Relaxed surfaces of Mg2BeZnSe4 (I-4)

Miller indices refer to the conventional cell with roughly a = 5.7 Å, c = 11.2 Å. A slab's termination, or an adsorbate's site, needn't be the most stable one. Unless it was free, the lattice is the bulk crystal's, which may come from another functional.

A (110) slab (3 Be, 6 Mg, 12 Se and 3 Zn atoms), relaxed in r2SCAN with the first 8 atoms held:
24
Lattice="6.8975 0 0 -2.1485 6.5544 0 0 0 24.687" pbc="T T F"
Se 3.409 2.452 11.207
Zn 3.449 0 11.395
Mg -1.074 3.277 11.395
Se -1.042 5.828 11.584
Be 0 0 13.419
Mg 2.375 3.277 13.419
Se 2.602 5.844 13.358
Se 0.006 2.262 13.48
Se -1.169 5.797 7.081
Se 3.385 2.658 7.41
Mg 3.189 0.183 7.714
Zn 5.538 3.57 7.819
Se 0.234 2.558 9.306
Be 2.405 3.265 9.311
Mg -2.134 6.548 9.326
Se 2.406 5.535 9.449
Se -1.076 5.71 15.208
Zn -1.025 3.266 15.517
Mg 1.32 6.531 15.51
Se 3.499 2.544 15.636
Be 2.1 3.544 16.988
Mg 6.655 0.205 17.084
Se 0.196 2.657 17.541
Se 2.349 5.578 17.64

A (100) slab (4 Be, 8 Mg, 16 Se and 4 Zn atoms), relaxed in r2SCAN with the first 12 atoms held:
32
Lattice="5.7234 0 0 0 11.171 0 0 0 25.5867" pbc="T T F"
Mg 0 0 11.362
Mg 2.862 2.793 11.362
Be 0 5.585 11.362
Zn 2.862 8.378 11.362
Se 1.341 6.907 12.617
Se 4.469 4.264 12.703
Se 4.116 9.849 12.883
Se 1.521 1.322 12.97
Be 2.862 0 14.224
Zn 0 2.793 14.224
Mg 2.862 5.585 14.224
Mg 0 8.378 14.224
Se 3.744 9.928 6.703
Se 1.546 1.532 7.093
Mg 5.71 10.904 7.812
Be 2.809 0.137 8.231
Mg 3.256 8.25 8.416
Zn 0.464 2.686 8.849
Se 4.275 1.316 9.661
Se 1.575 9.879 9.659
Se 1.382 4.456 10.022
Se 4.439 7.02 10.114
Se 4.146 1.434 15.473
Se 1.48 10.041 15.565
Se 1.286 4.294 15.928
Se 4.31 6.901 15.925
Zn 2.397 8.272 16.738
Mg 5.329 2.665 17.17
Be 0.052 5.723 17.355
Mg 2.875 5.318 17.774
Se 1.316 7.117 18.494
Se 4.841 4.343 18.883

A (102) slab (6 Be, 12 Mg, 24 Se and 6 Zn atoms), relaxed in r2SCAN with the first 16 atoms held:
48
Lattice="5.7234 0 0 0 15.9943 0 0 0 24.6061" pbc="T T F"
Se 4.202 13.972 11.157
Se 4.469 2.018 11.324
Be 0 3.901 11.334
Mg 0 7.9 11.334
Mg 0 11.898 11.334
Zn 0 15.897 11.334
Se 4.383 5.722 11.404
Se 4.116 9.887 11.45
Se 1.341 3.927 13.156
Mg 2.862 1.853 13.333
Zn 2.862 5.852 13.333
Se 1.607 7.967 13.323
Be 2.862 9.85 13.333
Mg 2.862 13.849 13.333
Se 1.521 11.671 13.402
Se 1.254 15.836 13.449
Se 4.239 2.104 7.076
Se 4.376 6.145 7.194
Se 4.277 9.734 7.28
Se 3.96 13.954 7.31
Mg 5.369 11.936 7.716
Mg 5.376 15.966 7.737
Zn 5.344 4.068 7.8
Be 5.346 7.955 7.845
Mg 2.909 1.97 9.25
Se 1.338 8.027 9.175
Mg 2.886 5.978 9.271
Zn 2.889 9.955 9.272
Se 1.599 12.055 9.315
Be 2.891 13.937 9.26
Se 1.556 15.779 9.399
Se 1.31 3.958 9.495
Se 4.258 9.869 15.144
Se 4.472 13.904 15.347
Se 4.383 1.636 15.378
Mg 0.031 3.795 15.407
Se 4.132 5.772 15.42
Mg 0.024 7.775 15.387
Zn 0.067 11.798 15.423
Be 0.006 15.799 15.396
Zn 2.484 1.82 16.834
Be 2.48 5.745 16.831
Mg 2.498 13.814 16.948
Mg 2.527 9.698 16.964
Se 1.163 15.898 17.294
Se 1.548 3.911 17.457
Se 1.447 7.509 17.493
Se 1.233 11.742 17.562

A (103) slab (8 Be, 16 Mg, 32 Se and 8 Zn atoms), relaxed in r2SCAN with the first 22 atoms held:
64
Lattice="10.6344 0 0 3.0803 11.0245 0 0 0 26.8048" pbc="T T F"
Se 1.494 0.885 11.465
Se 3.035 6.397 11.465
Be 4.474 4.693 11.842
Be 6.014 10.205 11.842
Se 6.542 5.507 12.266
Se 8.082 11.019 12.266
Mg 8.251 3.637 12.622
Mg 9.791 9.149 12.622
Se 10.538 4.667 13.124
Se 12.078 10.179 13.124
Mg 1.394 2.582 13.402
Mg 2.934 8.094 13.402
Se 3.795 3.49 13.634
Se 5.335 9.002 13.634
Zn 5.171 1.527 14.183
Zn 6.711 7.039 14.183
Se 7.508 2.176 14.586
Se 9.049 7.688 14.586
Be 8.948 0.471 14.963
Be 10.488 5.984 14.963
Se 0.381 1.286 15.387
Se 1.921 6.798 15.387
Se 4.083 6.745 7.28
Se 2.288 0.489 7.386
Mg 4.397 9.23 8.109
Se 7.763 5.248 8.218
Se 9.415 10.811 8.261
Zn 5.376 5.102 8.425
Zn 7.128 10.42 8.511
Se 11.259 4.386 9.027
Mg 2.331 6.871 9.045
Be 9.117 3.9 9.189
Be 10.549 9.319 9.24
Se 12.679 9.551 9.151
Mg 2.123 2.227 9.295
Se 4.455 3.406 9.934
Se 6.088 8.86 10.067
Mg 7.551 6.794 10.23
Mg 6.065 1.396 10.253
Se 8.52 2.226 10.486
Se 9.958 7.673 10.535
Zn 9.86 0.142 11.038
Zn 11.38 5.627 11.134
Mg 5.16 10.473 15.728
Mg 3.525 4.83 15.852
Se 4.385 0.448 16.24
Se 5.871 5.946 16.203
Mg 7.457 3.958 16.554
Mg 8.961 9.401 16.57
Se 11.411 10.253 16.744
Se 9.906 4.769 16.857
Zn 12.842 8.094 17.323
Zn 11.27 2.606 17.475
Be 4.493 2.157 17.61
Be 6.189 7.548 17.621
Se 4.529 8.969 17.7
Se 2.854 3.482 17.893
Mg 8.103 1.181 18.369
Se 6.298 2.83 18.544
Mg 10.03 6.731 18.519
Se 7.969 8.179 18.593
Mg 13.384 10.033 19.22
Se 10.3 1.499 19.492
Se 12.082 7.795 19.572

A (110) slab (6 Be, 12 Mg, 24 Se and 6 Zn atoms), relaxed in r2SCAN:
48
Lattice="8.0941 0 0 0 11.171 0 0 0 26.5832" pbc="T T F"
Se 6.248 1.326 7.056
Se 1.752 1.36 7.152
Be 8.032 0.404 7.704
Mg 4.009 0.514 7.76
Se 3.984 4.249 8.901
Se 8.054 9.755 9.024
Zn 1.984 2.911 9.09
Mg 6.128 2.93 9.079
Se 0.081 4.376 9.338
Se 4.082 9.737 9.428
Mg 1.977 8.391 9.632
Zn 6.126 8.567 9.764
Se 2.211 1.257 11.118
Mg 4.042 5.342 11.14
Se 5.87 1.27 11.205
Be 0.027 5.404 11.231
Se 6.238 6.769 11.269
Be 4.025 11.136 11.326
Mg 0.004 11.164 11.318
Se 1.868 6.738 11.451
Se 8.027 4.142 13.129
Se 3.99 9.767 13.119
Mg 2.042 2.679 13.212
Zn 6.044 2.682 13.199
Zn 2.05 8.268 13.385
Mg 6.052 8.264 13.371
Se 4.104 4.182 13.464
Se 0.067 9.727 13.454
Se 6.226 1.153 15.133
Se 1.856 1.183 15.314
Be 4.069 5.551 15.258
Mg 8.09 5.579 15.265
Se 2.224 6.856 15.378
Mg 4.052 10.927 15.443
Be 8.067 10.99 15.352
Se 5.883 6.842 15.465
Zn 1.968 2.982 16.819
Mg 6.117 2.806 16.951
Se 4.012 4.152 17.156
Se 8.013 9.962 17.245
Mg 1.966 8.516 17.504
Zn 6.11 8.496 17.493
Se 0.04 4.17 17.559
Se 4.11 9.835 17.682
Mg 4.085 6.099 18.824
Be 0.062 5.989 18.879
Se 6.342 6.946 19.431
Se 1.846 6.911 19.527
